Relaxed structures from a DFT study of these cases:
- interstitial C in Ni2Al3 (P-3m1)
- a neutral Al vacancy in Ni2Al3 (P-3m1); the lowest of the inequivalent Al sites
- C trapped at a vacancy of Al in Ni2Al3 (P-3m1); the lowest of the inequivalent Al sites
- a neutral Ni vacancy in Ni2Al3 (P-3m1)
- C trapped at a vacancy of Ni in Ni2Al3 (P-3m1)
- C migration by the interstitial mechanism in Ni2Al3 (P-3m1)

They can include metastable forms, forms that only their symmetry keeps from distorting, and reference structures, such as a clean host or a free molecule. Many lattices were held, and may come from another functional. Learned potentials proposed many of the starting structures, and made any amorphous part.

A perfect crystal (Ni2Al3), loosely relaxed in r2SCAN+rVV10 with the lattice free:
{"group": "P-3m1", "cell": {"a": 3.994, "c": 4.859}, "sites": [["Al", "1a", 0, 0, 0], ["Al", "2d", "1/3", "2/3", 0.6483], ["Ni", "2d", "1/3", "2/3", 0.1465]]}

A supercell (54 Al, 1 C and 36 Ni atoms), relaxed in r2SCAN:
91
Lattice="-6.0015 3.465 -9.7319 -6.0015 -3.465 9.7319 0 6.93 9.7319" pbc="T T T"
Al -6.048 3.457 -4.786
Ni -8.015 2.302 -4.153
Ni -4.007 2.31 -4.147
Ni -6.025 5.789 -4.122
Al -6.015 1.141 -3.159
Al -10.004 1.156 -3.171
Al -1.996 1.173 -3.162
Al -8.018 4.638 -3.147
Al -3.992 4.616 -3.102
Al -6.024 8.091 -3.147
Al -7.995 2.32 -1.733
Al -3.999 2.308 -1.706
Al -6.007 5.78 -1.704
Ni -9.991 1.149 -0.745
Ni -5.999 1.158 -0.722
Ni -1.99 1.159 -0.72
Ni -8 4.626 -0.716
Ni -3.996 4.618 -0.704
Ni -6.005 8.082 -0.716
Al -5.991 3.471 -0.004
Al -4 6.92 -0.003
Ni -7.981 2.327 0.672
Ni -3.988 2.31 0.71
Ni -6.005 5.779 0.717
Al -10.061 1.192 1.601
Al -5.942 1.141 1.698
Al -2.013 1.141 1.705
Al -8.009 4.617 1.705
Al -3.999 4.62 1.711
Al -6.002 8.093 1.705
C -8.966 0.555 3.082
Al -7.901 2.293 3.124
Al -6.006 5.778 3.149
Al -3.981 2.321 3.156
Al -0.085 2.36 3.171
Ni -8.012 4.593 4.141
Ni -4.003 4.621 4.149
Ni -5.983 8.107 4.142
Ni -5.938 1.17 4.16
Ni -2.009 1.158 4.151
Ni -10.162 1.247 4.287
Al -7.99 -0.007 4.769
Al -7.993 6.924 4.843
Al -3.991 -0.006 4.873
Al -10.018 3.509 4.944
Al -5.996 3.467 4.88
Al -2.012 3.472 4.903
Al -4 6.924 4.88
Ni -6.009 -1.15 5.558
Ni -8.005 2.316 5.585
Ni -4.004 2.312 5.591
Ni -10.002 5.791 5.579
Ni -6 5.774 5.574
Ni -2.003 5.777 5.591
Al -6.014 1.144 6.571
Al -7.997 4.639 6.573
Al -3.995 4.617 6.578
Al -5.996 -1.158 8.012
Al -7.999 2.311 8.027
Al -4.006 2.317 8.019
Al -10.007 5.766 8
Al -5.992 5.77 8.016
Al -2.007 5.777 8.019
Ni -6 1.146 9.011
Ni -8.004 4.618 9.01
Ni -4.005 4.623 9.017
Al -7.998 -0.001 9.733
Al -3.994 0.009 9.699
Al -5.999 3.461 9.721
Al -2.003 3.468 9.73
Al -7.992 6.925 9.697
Al -3.995 6.931 9.72
Ni -7.995 2.3 10.442
Ni -4.001 2.311 10.439
Ni -10.005 5.75 10.406
Ni -5.998 5.774 10.444
Ni -2 5.777 10.439
Ni -5.997 -1.157 10.46
Al -5.994 1.174 11.437
Al -7.959 4.578 11.431
Al -3.991 4.616 11.437
Al -8.002 2.288 12.888
Al -4.001 2.309 12.884
Al -9.938 5.697 12.858
Al -5.978 5.762 12.877
Al -1.999 5.777 12.884
Ni -6.008 1.162 13.883
Ni -7.982 4.558 13.892
Ni -3.988 4.613 13.873
Al -5.991 3.461 14.605
Al -6.005 3.456 19.433

A supercell (53 Al and 36 Ni atoms), relaxed in r2SCAN:
89
Lattice="-6.0015 3.465 -9.7319 -6.0015 -3.465 9.7319 0 6.93 9.7319" pbc="T T T"
Al -6.001 3.465 -4.851
Ni -8.003 2.309 -4.148
Ni -3.999 2.309 -4.148
Ni -6.001 5.776 -4.148
Al -10.005 1.154 -3.156
Al -1.997 1.152 -3.155
Al -6.001 8.088 -3.154
Al -6.001 1.155 -3.147
Al -8.002 4.62 -3.146
Al -4.001 4.62 -3.146
Al -8.019 2.299 -1.702
Al -3.983 2.3 -1.701
Al -6.002 5.794 -1.701
Ni -10.03 1.138 -0.715
Ni -1.97 1.136 -0.714
Ni -6.002 1.152 -0.712
Ni -8.004 4.621 -0.712
Ni -3.999 4.621 -0.712
Ni -6.002 8.118 -0.714
Al -8.017 0 0.003
Al -3.986 0 -0.001
Al -6.001 3.465 -0.013
Al -1.994 3.452 0.002
Al -4.008 6.943 0.002
Ni -7.995 2.314 0.722
Ni -4.007 2.313 0.722
Ni -6.001 5.767 0.722
Al -10.034 1.138 1.702
Al -1.971 1.136 1.702
Al -6 1.153 1.713
Al -8.003 4.621 1.713
Al -4 4.621 1.713
Al -6.002 8.122 1.701
Al -8.01 2.305 3.153
Al -3.992 2.305 3.153
Al -6.002 5.785 3.153
Ni -10.005 1.153 4.158
Ni -6.001 1.155 4.153
Ni -1.998 1.153 4.157
Ni -8.001 4.62 4.153
Ni -4.002 4.62 4.153
Ni -6.002 8.088 4.157
Al -8.001 0 4.866
Al -4.001 0 4.867
Al -10.002 3.465 4.867
Al -6.001 3.465 4.867
Al -2.001 3.465 4.868
Al -8.002 6.929 4.867
Al -4.001 6.929 4.867
Ni -6.001 -1.159 5.577
Ni -8.002 2.31 5.58
Ni -4.002 2.31 5.581
Ni -10.005 5.776 5.577
Ni -6.002 5.774 5.581
Ni -1.998 5.776 5.576
Al -6.001 1.145 6.58
Al -8.011 4.624 6.58
Al -3.993 4.625 6.581
Al -6.002 -1.192 8.032
Al -8.002 2.309 8.021
Al -4 2.309 8.021
Al -10.032 5.795 8.032
Al -6.003 5.776 8.021
Al -1.969 5.793 8.032
Ni -6.002 1.161 9.011
Ni -7.996 4.616 9.012
Ni -4.008 4.616 9.011
Al -4.009 -0.014 9.732
Al -6.001 3.464 9.746
Al -1.992 3.479 9.732
Ni -6.002 -1.19 10.448
Ni -8.004 2.309 10.446
Ni -3.998 2.309 10.445
Ni -10.031 5.792 10.448
Ni -6.001 5.777 10.446
Ni -1.97 5.792 10.448
Al -6 1.134 11.435
Al -8.018 4.629 11.435
Al -3.983 4.63 11.435
Al -6.002 -1.16 12.889
Al -8.001 2.309 12.88
Al -4.001 2.31 12.88
Al -10.005 5.776 12.888
Al -6.001 5.774 12.88
Al -1.997 5.777 12.889
Ni -6.002 1.153 13.882
Ni -8.003 4.62 13.882
Ni -3.999 4.62 13.881
Al -6.001 3.465 14.585

A supercell (53 Al and 36 Ni atoms), relaxed in r2SCAN:
89
Lattice="-6.0015 3.465 -9.7319 -6.0015 -3.465 9.7319 0 6.93 9.7319" pbc="T T T"
Al -6.001 3.465 -9.724
Al -6.013 3.472 -4.894
Ni -4.056 2.341 -4.181
Ni -8.004 2.31 -4.149
Ni -6.003 5.777 -4.149
Al -8.004 4.622 -3.156
Al -10.015 1.172 -3.15
Al -5.992 1.172 -3.149
Al -4.011 4.6 -3.149
Al -6.025 8.09 -3.149
Al -3.878 2.235 -1.769
Al -8.005 2.303 -1.713
Al -5.996 5.781 -1.714
Ni -10.012 1.153 -0.716
Ni -5.996 1.153 -0.717
Ni -8.004 4.621 -0.717
Ni -3.997 4.616 -0.716
Ni -6.004 8.094 -0.716
Ni -2.001 1.157 -0.593
Al -8.004 0.003 -0.003
Al -4.004 0 0.007
Al -5.994 3.461 -0.031
Al -2.002 3.468 0.006
Al -4.005 6.93 -0.002
Ni -8.004 2.315 0.71
Ni -4.005 2.312 0.706
Ni -6.007 5.774 0.71
Al -10.001 1.159 1.709
Al -6.006 1.16 1.708
Al -8.003 4.62 1.708
Al -4.007 4.622 1.709
Al -6.003 8.081 1.709
Al -2.002 1.156 1.75
Al -8.004 2.306 3.157
Al -4.013 2.317 3.156
Al -6 5.778 3.156
Ni -9.996 1.158 4.148
Ni -6.012 1.158 4.148
Ni -8.003 4.62 4.15
Ni -4.01 4.628 4.148
Ni -6.001 8.077 4.148
Ni -2.003 1.157 4.154
Al -3.994 0.006 4.84
Al -2.002 3.459 4.841
Al -10.004 3.465 4.873
Al -6.004 3.466 4.871
Al -8.003 6.93 4.871
Al -8.004 -0.042 4.962
Al -3.965 6.954 4.962
Ni -5.949 -1.123 5.552
Ni -8.003 2.304 5.58
Ni -4.004 2.312 5.583
Ni -2.003 5.718 5.553
Ni -10.008 5.779 5.58
Ni -5.997 5.779 5.579
Al -5.995 1.137 6.583
Al -8.002 4.62 6.575
Al -3.983 4.624 6.583
Al -6.12 -1.225 7.967
Al -8.004 2.306 8.016
Al -4.01 2.315 8.019
Al -10.008 5.777 8.016
Al -6 5.778 8.017
Al -2.002 5.918 7.967
Ni -6.008 1.15 9.017
Ni -8.004 4.62 9.015
Ni -4.002 4.628 9.016
Al -4.01 -0.004 9.705
Al -6.001 3.465 9.73
Al -2.002 3.476 9.704
Ni -6 -1.153 10.439
Ni -8.003 2.315 10.447
Ni -3.999 2.309 10.442
Ni -10.001 5.774 10.447
Ni -6.007 5.774 10.447
Ni -2.001 5.772 10.44
Al -5.999 1.157 11.441
Al -8.004 4.621 11.447
Al -4.002 4.616 11.442
Al -5.992 -1.148 12.888
Al -8.004 2.327 12.888
Al -4.006 2.312 12.888
Al -9.99 5.768 12.888
Al -6.017 5.769 12.887
Al -2.002 5.764 12.888
Ni -5.996 1.163 13.88
Ni -8.003 4.622 13.896
Ni -4.005 4.612 13.88
Al -6.041 3.487 14.696

A supercell (53 Al and 36 Ni atoms), relaxed in r2SCAN:
89
Lattice="-6.0015 3.465 -9.7319 -6.0015 -3.465 9.7319 0 6.93 9.7319" pbc="T T T"
Al -6.004 3.469 -4.884
Ni -8.003 2.314 -4.153
Ni -4.015 2.32 -4.168
Ni -6.005 5.776 -4.154
Ni -2.001 1.156 -3.16
Al -8.004 4.623 -3.161
Al -10.007 1.178 -3.15
Al -6 1.18 -3.15
Al -4.02 4.607 -3.15
Al -6.024 8.08 -3.15
Al -3.817 2.205 -1.753
Al -8.005 2.303 -1.712
Al -5.995 5.783 -1.712
Ni -10.046 1.153 -0.721
Ni -5.961 1.153 -0.722
Ni -8.003 4.622 -0.718
Ni -3.978 4.588 -0.721
Ni -6.02 8.126 -0.721
Al -8.003 0.011 -0.023
Al -6.001 3.466 -0.045
Al -4.01 6.928 -0.022
Al -3.971 0.02 0.071
Al -0.032 0.02 0.074
Al -2.002 3.433 0.074
Ni -8.003 2.312 0.708
Ni -4.023 2.324 0.703
Ni -6.003 5.777 0.707
Al -2.002 1.158 1.638
Al -9.994 1.162 1.711
Al -6.013 1.162 1.71
Al -8.003 4.622 1.708
Al -4.011 4.629 1.711
Al -6.001 8.076 1.711
Al -3.992 2.307 3.146
Al -8.003 2.306 3.159
Al -5.999 5.78 3.159
Ni -2.003 1.158 4.14
Ni -8.003 4.621 4.148
Ni -9.996 1.154 4.152
Ni -6.012 1.153 4.152
Ni -4.004 4.631 4.152
Ni -5.996 8.082 4.152
Al -2.002 3.468 4.85
Al -4.003 0.002 4.851
Al -10.005 3.466 4.869
Al -6.001 3.466 4.868
Al -8.003 6.934 4.867
Al -8.003 -0.039 4.972
Al -3.967 6.953 4.969
Ni -5.989 -1.144 5.566
Ni -8.003 2.303 5.579
Ni -4.001 2.311 5.579
Ni -10.01 5.781 5.579
Ni -5.994 5.782 5.578
Ni -2.002 5.763 5.565
Al -5.987 1.143 6.583
Al -8.002 4.622 6.574
Al -3.982 4.614 6.582
Al -6.184 -1.259 7.981
Al -8.003 2.295 8.013
Al -4.011 2.316 8.02
Al -10.017 5.784 8.013
Al -5.989 5.785 8.014
Al -2.001 5.99 7.98
Ni -6.026 1.122 9.011
Ni -8.003 4.622 9.011
Ni -3.984 4.66 9.011
Al -4.004 0.001 9.689
Al -5.995 3.463 9.71
Al -2.001 3.469 9.688
Ni -5.982 -1.14 10.436
Ni -8.003 2.317 10.439
Ni -4.002 2.312 10.44
Ni -10 5.775 10.438
Ni -6.006 5.775 10.438
Ni -2.001 5.753 10.435
Al -5.993 1.164 11.443
Al -8.004 4.623 11.431
Al -4.003 4.611 11.443
Al -6.014 -1.158 12.878
Al -8.004 2.327 12.88
Al -4.007 2.315 12.891
Al -9.991 5.771 12.88
Al -6.016 5.77 12.879
Al -2.002 5.789 12.878
Ni -6.001 1.166 13.884
Ni -8.003 4.624 13.855
Ni -4.011 4.617 13.884
Al -6.039 3.487 14.705

A supercell (53 Al, 1 C and 36 Ni atoms), relaxed in r2SCAN:
90
Lattice="-6.0015 3.465 -9.7319 -6.0015 -3.465 9.7319 0 6.93 9.7319" pbc="T T T"
Al -6.002 3.464 -4.843
Ni -8.007 2.307 -4.139
Ni -3.995 2.306 -4.14
Ni -6.002 5.779 -4.139
Al -10.016 1.148 -3.176
Al -1.983 1.144 -3.172
Al -6.003 8.099 -3.176
Al -6.001 1.16 -3.141
Al -7.999 4.618 -3.143
Al -4.005 4.615 -3.141
Al -8.034 2.294 -1.703
Al -3.964 2.288 -1.701
Al -6.004 5.808 -1.703
Ni -10.072 1.134 -0.742
Ni -1.846 1.066 -0.709
Ni -6.003 1.154 -0.708
Ni -7.999 4.617 -0.708
Ni -4.002 4.62 -0.708
Ni -6.018 8.151 -0.743
Al -5.997 3.461 -0.017
C -0.147 0.089 0.374
Ni -8.008 2.306 0.722
Ni -3.982 2.298 0.719
Ni -6.002 5.78 0.722
Al -6.002 1.152 1.704
Al -8.006 4.622 1.706
Al -3.999 4.621 1.704
Al -9.967 1.2 1.751
Al -2.019 1.165 1.75
Al -6.023 8.028 1.752
Al -7.982 2.322 3.168
Al -4.013 2.316 3.163
Al -6.003 5.75 3.168
Ni -6.001 1.159 4.147
Ni -8.002 4.619 4.15
Ni -4.005 4.616 4.147
Ni -10.007 1.157 4.169
Ni -1.996 1.152 4.164
Ni -6.006 8.086 4.169
Al -8.006 0.003 4.862
Al -4.001 0.002 4.867
Al -10.004 3.466 4.866
Al -6.004 3.465 4.879
Al -2.003 3.463 4.867
Al -8.005 6.93 4.866
Al -4.006 6.93 4.862
Ni -6.006 -1.158 5.549
Ni -2.001 5.779 5.549
Ni -8.005 2.313 5.588
Ni -4.002 2.31 5.586
Ni -10.013 5.78 5.553
Ni -6.006 5.775 5.588
Al -6.006 1.161 6.569
Al -8.011 4.624 6.573
Al -4.009 4.62 6.57
Al -5.991 -1.131 7.976
Al -8.015 2.307 8.023
Al -3.994 2.305 8.022
Al -10.004 5.775 7.99
Al -6.006 5.787 8.023
Al -2.016 5.753 7.977
Ni -6.007 1.146 9.02
Ni -8.012 4.625 9.018
Ni -3.996 4.628 9.02
Al -7.98 -0.035 9.725
Al -4.021 -0.022 9.724
Al -10.027 3.521 9.73
Al -6.003 3.465 9.744
Al -1.992 3.493 9.724
Al -8.064 6.923 9.73
Al -3.959 6.928 9.725
Ni -5.997 -1.431 10.408
Ni -8.014 2.316 10.437
Ni -4 2.309 10.437
Ni -6.013 5.781 10.437
Ni -1.754 5.91 10.408
Ni -10.409 6.008 10.39
Al -6.004 1.135 11.427
Al -8.018 4.629 11.429
Al -3.985 4.631 11.427
Al -6.002 -1.163 12.898
Al -8.011 2.305 12.868
Al -3.998 2.308 12.868
Al -10.033 5.792 12.88
Al -6.002 5.784 12.868
Al -1.994 5.779 12.898
Ni -6.005 1.144 13.857
Ni -8.022 4.631 13.85
Ni -3.994 4.627 13.856
Al -6.007 3.468 14.548

A supercell (53 Al, 1 C and 36 Ni atoms), relaxed in r2SCAN:
90
Lattice="-6.0015 3.465 -9.7319 -6.0015 -3.465 9.7319 0 6.93 9.7319" pbc="T T T"
Al -6.001 3.464 -4.818
Ni -8.013 2.303 -4.126
Ni -3.989 2.303 -4.126
Ni -6.001 5.787 -4.126
Al -10.021 1.142 -3.169
Al -1.98 1.143 -3.169
Al -6.001 8.107 -3.169
Al -6.001 1.153 -3.135
Al -8.003 4.62 -3.135
Al -3.999 4.62 -3.135
Al -8.035 2.29 -1.696
Al -3.967 2.29 -1.696
Al -6.001 5.812 -1.696
Ni -10.234 1.02 -0.692
Ni -1.768 1.02 -0.692
Ni -6.001 1.152 -0.705
Ni -8.004 4.62 -0.705
Ni -3.998 4.62 -0.706
Ni -6.001 8.353 -0.692
Al -8.053 0 -0.001
Al -3.949 0 0
Al -10.027 3.419 0.001
Al -1.974 3.419 0
Al -6.001 3.464 -0.02
Al -7.975 6.973 0
Al -4.026 6.973 0
Ni -8.011 2.304 0.716
Ni -3.991 2.303 0.716
Ni -6.001 5.786 0.716
Al -6.001 1.145 1.705
Al -8.009 4.624 1.706
Al -3.993 4.623 1.705
Al -9.967 1.173 1.759
Al -2.034 1.174 1.76
Al -6.001 8.044 1.76
Al -7.989 2.316 3.165
Al -4.013 2.316 3.165
Al -6.001 5.76 3.165
Ni -6.001 1.156 4.144
Ni -8 4.618 4.144
Ni -4.002 4.618 4.144
Ni -10.007 1.151 4.18
Ni -1.995 1.151 4.18
Ni -6.001 8.089 4.18
Al -8.001 0 4.865
Al -4.001 0 4.866
Al -10.001 3.464 4.866
Al -6.001 3.464 4.864
Al -2.001 3.464 4.865
Al -8.001 6.928 4.866
Al -4.001 6.928 4.866
Ni -6.001 -1.161 5.552
Ni -7.999 2.31 5.587
Ni -4.003 2.31 5.587
Ni -10.007 5.777 5.553
Ni -6.001 5.771 5.587
Ni -1.995 5.777 5.553
Al -6.001 1.17 6.565
Al -7.988 4.611 6.566
Al -4.014 4.611 6.565
Al -6 -1.114 7.971
Al -8.008 2.305 8.026
Al -3.994 2.305 8.026
Al -9.966 5.753 7.971
Al -6 5.782 8.026
Al -2.036 5.753 7.972
Ni -6.001 1.143 9.014
Ni -8.011 4.625 9.014
Ni -3.991 4.625 9.014
Al -6.001 3.464 9.753
Ni -6.001 -1.4 10.43
Ni -8.003 2.308 10.437
Ni -3.999 2.308 10.437
Ni -6.001 5.776 10.437
Ni -10.212 5.895 10.43
Ni -1.789 5.895 10.43
Al -6.001 1.113 11.428
Al -8.037 4.64 11.428
Al -3.965 4.64 11.428
Al -6.001 -1.179 12.901
Al -8.002 2.309 12.867
Al -4 2.309 12.866
Al -10.022 5.785 12.902
Al -6.001 5.774 12.866
Al -1.98 5.785 12.902
Ni -6.001 1.142 13.859
Ni -8.012 4.625 13.859
Ni -3.99 4.625 13.859
Al -6.001 3.464 14.553
C -6 3.46 19.425

A supercell (53 Al, 1 C and 36 Ni atoms), relaxed in r2SCAN:
90
Lattice="-6.0015 3.465 -9.7319 -6.0015 -3.465 9.7319 0 6.93 9.7319" pbc="T T T"
Al -5.995 3.464 -4.826
Ni -8.005 2.305 -4.133
Ni -3.984 2.3 -4.125
Ni -5.999 5.784 -4.13
Al -1.971 1.135 -3.155
Al -10.005 1.151 -3.172
Al -6.005 8.099 -3.169
Al -5.998 1.151 -3.138
Al -7.999 4.621 -3.139
Al -3.998 4.621 -3.138
Al -8.016 2.301 -1.701
Al -3.972 2.296 -1.698
Al -5.999 5.812 -1.696
Ni -1.667 0.96 -0.656
Ni -10.148 1.097 -0.701
Ni -5.988 1.148 -0.707
Ni -7.994 4.62 -0.707
Ni -3.994 4.617 -0.706
Ni -6.029 8.208 -0.715
Al -8.052 -0.001 0.002
Al -3.943 0.002 -0.002
C -11.834 0.278 -0.009
Al -1.973 3.418 -0.002
Al -10.007 3.454 0.001
Al -5.996 3.459 -0.015
Al -7.993 6.944 0
Al -4.028 6.981 0.004
Ni -8.008 2.302 0.714
Ni -3.978 2.3 0.714
Ni -5.995 5.771 0.723
Al -5.997 1.145 1.705
Al -2.014 1.151 1.75
Al -8.005 4.623 1.709
Al -3.991 4.62 1.707
Al -9.975 1.194 1.76
Al -6.031 8.042 1.751
Al -7.983 2.317 3.165
Al -4.001 2.311 3.161
Al -5.997 5.76 3.166
Ni -5.998 1.156 4.145
Ni -8.001 4.62 4.148
Ni -4.002 4.616 4.146
Ni -10.004 1.154 4.175
Ni -1.988 1.151 4.171
Ni -5.999 8.086 4.178
Al -8 0.001 4.866
Al -3.997 0.001 4.865
Al -10.002 3.468 4.867
Al -6.001 3.465 4.866
Al -2 3.463 4.868
Al -8.002 6.929 4.864
Al -4.001 6.928 4.867
Ni -5.999 -1.158 5.558
Ni -8.001 2.313 5.587
Ni -4.001 2.31 5.584
Ni -10.011 5.783 5.563
Ni -6.003 5.771 5.586
Ni -2 5.777 5.554
Al -6.004 1.173 6.567
Al -7.999 4.619 6.571
Al -4.016 4.613 6.566
Al -5.977 -1.114 7.973
Al -8.011 2.309 8.027
Al -3.996 2.307 8.023
Al -2.026 5.726 7.982
Al -9.997 5.761 7.983
Al -6.004 5.782 8.025
Ni -6.004 1.143 9.018
Ni -8.021 4.634 9.018
Ni -4.008 4.622 9.009
Al -6.009 3.465 9.747
Ni -5.974 -1.315 10.435
Ni -8.013 2.316 10.439
Ni -4.004 2.316 10.439
Ni -6.006 5.778 10.438
Ni -10.325 5.962 10.391
Ni -1.895 5.804 10.452
Al -6.001 1.135 11.433
Al -8.028 4.639 11.43
Al -3.971 4.637 11.429
Al -6.001 -1.162 12.905
Al -8.006 2.31 12.87
Al -4.001 2.311 12.872
Al -10.033 5.789 12.889
Al -6.001 5.777 12.871
Al -1.987 5.779 12.903
Ni -6.004 1.149 13.866
Ni -8.017 4.629 13.858
Ni -3.994 4.625 13.864
Al -6.005 3.468 14.559

A supercell (54 Al and 35 Ni atoms), relaxed in r2SCAN:
89
Lattice="-6.0015 3.465 -9.7319 -6.0015 -3.465 9.7319 0 6.93 9.7319" pbc="T T T"
Al -5.956 3.44 -4.903
Ni -7.977 2.317 -4.152
Ni -5.994 5.751 -4.152
Al -6.044 1.133 -3.154
Al -1.961 1.133 -3.155
Al -10.004 1.159 -3.158
Al -8.001 4.62 -3.156
Al -4.002 4.668 -3.155
Al -6.006 8.085 -3.158
Al -8.016 2.318 -1.708
Al -4.002 2.311 -1.701
Al -6.014 5.784 -1.708
Ni -10.005 1.158 -0.713
Ni -5.993 1.162 -0.728
Ni -2.012 1.162 -0.728
Ni -8.003 4.621 -0.713
Ni -4.002 4.609 -0.729
Ni -6.005 8.085 -0.713
Al -8.003 0.001 -0.004
Al -4.002 0 0.01
Al -0.002 0.001 -0.004
Al -6.004 3.467 0.009
Al -2.001 3.467 0.01
Al -4.003 6.931 -0.004
Ni -8.002 2.308 0.713
Ni -4.002 2.311 0.722
Ni -6 5.776 0.714
Al -10.004 1.137 1.718
Al -6.003 1.156 1.711
Al -2.002 1.156 1.711
Al -8.004 4.621 1.711
Al -4.003 4.621 1.711
Al -5.987 8.096 1.717
Al -7.998 2.315 3.151
Al -4.003 2.312 3.156
Al -6.003 5.77 3.151
Ni -10.003 1.179 4.15
Ni -6.004 1.156 4.155
Ni -2.001 1.156 4.155
Ni -7.999 4.619 4.152
Ni -4.003 4.622 4.155
Ni -6.023 8.076 4.15
Al -8.05 -0.026 4.828
Al -4.003 6.985 4.83
Al -4.002 -0.002 4.876
Al -10.004 3.479 4.863
Al -6.006 3.468 4.876
Al -1.999 3.468 4.875
Al -8.014 6.924 4.863
Ni -6.029 -1.148 5.579
Ni -8.012 2.285 5.58
Ni -4.003 2.312 5.581
Ni -10.004 5.776 5.58
Ni -5.985 5.796 5.58
Ni -2.02 5.796 5.579
Al -6.006 1.154 6.576
Al -8.001 4.619 6.575
Al -4.003 4.624 6.576
Al -5.991 -1.147 8.023
Al -7.992 2.318 8.024
Al -4.003 2.311 8.02
Al -10.004 5.776 8.022
Al -6.003 5.762 8.024
Al -2.002 5.762 8.023
Ni -6.004 1.155 9.018
Ni -8.002 4.62 9.019
Ni -4.002 4.622 9.018
Al -4.003 0.001 9.737
Al -6.003 3.466 9.738
Al -2.002 3.466 9.737
Ni -6.005 -1.158 10.445
Ni -8.007 2.311 10.446
Ni -6.005 5.779 10.446
Ni -2 5.779 10.445
Ni -4.002 2.311 10.45
Ni -10.005 5.776 10.451
Al -6.003 1.156 11.443
Al -8.021 4.631 11.449
Al -4.002 4.621 11.443
Al -6.008 -1.15 12.883
Al -8.004 2.304 12.883
Al -4.002 2.311 12.886
Al -5.997 5.779 12.883
Al -2.008 5.779 12.883
Al -10.004 5.776 12.96
Ni -6.006 1.154 13.883
Ni -7.983 4.609 13.882
Ni -4.002 4.625 13.883
Al -5.991 3.459 14.595

A supercell (54 Al, 1 C and 35 Ni atoms), relaxed in r2SCAN:
90
Lattice="-6.0015 3.465 -9.7319 -6.0015 -3.465 9.7319 0 6.93 9.7319" pbc="T T T"
Al -5.919 3.418 -4.933
Ni -7.937 2.316 -4.152
Ni -5.971 5.714 -4.152
C -4.017 2.276 -3.466
Al -10.004 1.182 -3.152
Al -5.875 1.232 -3.161
Al -2.139 1.242 -3.164
Al -3.999 4.446 -3.17
Al -6.024 8.073 -3.152
Al -7.987 4.613 -3.149
Al -7.976 2.302 -1.714
Al -5.974 5.754 -1.718
Al -4.006 2.303 -1.508
Ni -10.004 1.164 -0.731
Ni -6.007 1.153 -0.68
Ni -2 1.155 -0.683
Ni -7.995 4.617 -0.712
Ni -4.002 4.62 -0.688
Ni -6.009 8.083 -0.731
Al -4.003 -0.009 0.059
Al -6.011 3.47 0.055
Al -1.993 3.471 0.053
Ni -8.01 2.309 0.718
Ni -6.003 5.782 0.716
Ni -4.002 2.311 0.8
Al -10.004 1.147 1.692
Al -6.009 1.153 1.739
Al -1.995 1.156 1.737
Al -8.018 4.633 1.712
Al -4.002 4.628 1.735
Al -5.994 8.091 1.691
Al -7.987 2.334 3.152
Al -4 2.314 3.197
Al -6.007 5.757 3.154
Ni -10.002 1.224 4.096
Ni -6.066 8.053 4.095
Ni -6.002 1.158 4.166
Ni -1.997 1.155 4.167
Ni -7.996 4.617 4.164
Ni -4.002 4.632 4.168
Al -8.072 -0.039 4.779
Al -4.003 7.048 4.821
Al -4.001 -0.005 4.894
Al -10.004 3.477 4.915
Al -6.008 3.472 4.893
Al -1.995 3.471 4.892
Al -8.014 6.925 4.911
Ni -6.07 -1.149 5.58
Ni -8.033 2.248 5.579
Ni -4.002 2.313 5.604
Ni -10.003 5.776 5.586
Ni -5.964 5.834 5.58
Ni -2.039 5.835 5.58
Al -6.017 1.148 6.582
Al -7.981 4.608 6.58
Al -4.001 4.642 6.583
Al -6.031 -1.164 8.017
Al -8.029 2.29 8.015
Al -4.002 2.312 8.022
Al -10.004 5.776 8.008
Al -5.998 5.805 8.018
Al -2.006 5.809 8.016
Ni -6.01 1.152 9.02
Ni -7.997 4.617 9
Ni -4.002 4.63 9.02
Al -4.002 0.001 9.708
Al -10.004 3.473 9.731
Al -6.003 3.466 9.707
Al -2 3.467 9.704
Al -11.998 6.928 9.733
Al -8.011 6.927 9.734
Ni -5.997 -1.155 10.45
Ni -8.002 2.317 10.448
Ni -4.002 2.311 10.45
Ni -10.004 5.776 10.425
Ni -1.996 5.772 10.449
Ni -6.008 5.771 10.451
Al -5.987 1.167 11.444
Al -8.012 4.626 11.424
Al -4.001 4.599 11.443
Al -6.016 -1.135 12.886
Al -7.999 2.293 12.886
Al -4.002 2.309 12.9
Al -10.003 5.778 12.876
Al -5.974 5.781 12.885
Al -2.028 5.785 12.885
Ni -7.942 4.59 13.828
Ni -6.009 1.153 13.896
Ni -4.001 4.629 13.896
Al -5.991 3.46 14.645
